Relaxed surfaces of CuAlTe2 (I-42d)

Miller indices refer to the conventional cell with roughly a = 6.0 Å, c = 11.9 Å. A slab's termination, or an adsorbate's site, needn't be the most stable one. Unless it was free, the lattice is the bulk crystal's, which may come from another functional.

A (110) slab (6 Al, 6 Cu and 12 Te atoms), relaxed in r2SCAN+rVV10:
24
Lattice="7.337 0 0 -2.4055 6.9314 0 0 0 24.9711" pbc="T T F"
Te 3.773 2.694 6.77
Te -1.189 6.141 7.145
Cu 5.819 3.693 7.806
Al 3.344 0.508 7.945
Cu 2.685 3.116 9.038
Te 0.138 2.561 9.325
Te 2.488 5.845 9.293
Al 4.907 6.855 9.315
Te 3.761 2.511 11.327
Cu 1.29 6.852 11.336
Al -1.105 3.427 11.474
Te -1.156 6.06 11.498
Al 2.563 3.427 13.497
Te 2.513 6.06 13.473
Te 0.093 2.511 13.644
Cu -2.378 6.852 13.635
Te 3.806 2.561 15.647
Te -1.18 5.845 15.679
Al 1.239 6.855 15.656
Cu -0.983 3.116 15.933
Al 7.012 0.508 17.026
Cu 2.15 3.693 17.166
Te 2.48 6.141 17.826
Te 0.104 2.694 18.202

A (101) slab (6 Al, 6 Cu and 12 Te atoms), relaxed in r2SCAN+rVV10 with the first 10 atoms held:
24
Lattice="6.0152 0 0 -3.0076 6.6922 0 0 0 29.7578" pbc="T T F"
Te 1.504 5.975 11.881
Cu 3.008 3.989 12.503
Te 1.559 1.978 13.175
Cu 0 6.659 13.847
Te -1.504 4.673 14.469
Al 0 2.637 15.19
Te 4.456 0.626 15.862
Al 3.008 5.307 16.534
Te 1.504 3.272 17.254
Cu 3.008 1.286 17.877
Te 1.075 4.578 7.431
Cu 2.911 5.859 8.346
Cu 2.631 3.245 8.862
Te 1.605 0.763 9.125
Al 0.113 5.343 9.713
Te -1.51 3.379 10.515
Al 0.007 1.301 11.157
Te -1.453 5.951 18.552
Cu 0.095 4.009 19.29
Te 4.604 1.964 19.77
Al 3.012 6.547 20.613
Al 2.541 2.404 21.237
Te 1.372 4.671 21.427
Te 1.48 0.57 22.607

A (102) slab (10 Al, 10 Cu and 20 Te atoms), relaxed in r2SCAN+rVV10 with the first 8 atoms held:
40
Lattice="6.0152 0 0 0 16.9614 0 0 0 22.818" pbc="T T F"
Te 1.504 0.026 11.37
Cu 3.008 2.107 11.409
Te 1.559 4.227 11.409
Cu 3.008 6.347 11.409
Te 1.504 8.429 11.448
Al 3.008 10.588 11.409
Te 1.449 12.708 11.409
Al 3.008 14.828 11.409
Te 1.322 12.631 6.824
Te 1.413 16.889 6.93
Te 1.343 8.464 6.981
Te 1.383 4.161 7.101
Cu 2.454 6.366 7.765
Cu 2.479 10.584 7.77
Al 2.409 14.639 7.827
Al 2.492 2.01 7.984
Cu 0.208 12.724 9.137
Al 0.057 8.534 9.172
Cu 0.124 16.913 9.192
Al 5.981 4.333 9.295
Te 4.443 6.417 9.291
Te 4.528 10.687 9.257
Te 4.557 14.81 9.274
Te 4.614 2.044 9.404
Te 4.614 6.41 13.414
Te 4.443 2.038 13.527
Al 5.981 4.122 13.523
Te 4.557 10.606 13.544
Cu 0.124 8.503 13.626
Te 4.528 14.729 13.561
Al 0.057 16.882 13.646
Cu 0.208 12.692 13.681
Al 2.492 6.445 14.834
Al 2.409 10.777 14.991
Cu 2.479 14.832 15.048
Cu 2.454 2.089 15.053
Te 1.383 4.294 15.717
Te 1.343 16.952 15.837
Te 1.413 8.527 15.888
Te 1.322 12.785 15.994

A (112) slab (6 Al, 6 Cu and 12 Te atoms), relaxed in r2SCAN+rVV10 with the first 8 atoms held:
24
Lattice="7.337 0 0 0 8.5067 0 0 0 22.0895" pbc="T T F"
Te 4.879 4.215 10.596
Te 1.21 6.419 10.596
Te 4.834 0.039 10.659
Te 1.165 2.088 10.659
Cu 2.405 0 11.494
Cu 6.074 2.127 11.494
Al 2.405 4.253 11.494
Al 6.074 6.38 11.494
Te 3.714 2.173 7.076
Te 0.042 8.442 7.072
Te 0.036 4.305 7.165
Te 3.702 6.315 7.161
Al 1.208 2.139 7.848
Al 4.879 8.475 7.87
Cu 4.96 4.254 7.97
Cu 1.293 6.366 7.978
Al 0.461 0.161 13.083
Al 4.133 2.155 13.112
Cu 3.979 6.567 13.839
Cu 0.317 4.263 13.897
Te 2.831 4.337 14.107
Te 6.492 6.495 14.1
Te 2.801 0.198 14.335
Te 6.48 2.108 14.343
